Relaxed crystal structures

PuPdSi3 (I4mm), relaxed in r2SCAN:
{"group": "I4mm", "cell": {"a": 4.253, "c": 9.61}, "sites": [["Pu", "2a", 0, 0, 0], ["Pd", "2a", 0, 0, 0.3485], ["Si", "2a", 0, 0, 0.5955], ["Si", "4b", 0, 0.5, 0.2343]]}

Mn3Pd3Au2 (Cmmm), relaxed in r2SCAN:
{"group": "Cmmm", "cell": {"a": 7.778, "b": 7.909, "c": 4.031}, "sites": [["Mn", "2a", 0, 0, 0], ["Mn", "4j", 0, 0.2682, 0.5], ["Pd", "2b", 0.5, 0, 0], ["Pd", "4h", 0.2299, 0, 0.5], ["Au", "4e", 0.25, 0.25, 0]]}

Fe5Pd (P4/mmm), relaxed in r2SCAN:
{"group": "P4/mmm", "cell": {"a": 2.889, "c": 8.965}, "sites": [["Pd", "1a", 0, 0, 0], ["Fe", "2h", 0.5, 0.5, 0.1851], ["Fe", "2g", 0, 0, 0.3407], ["Fe", "1d", 0.5, 0.5, 0.5]]}
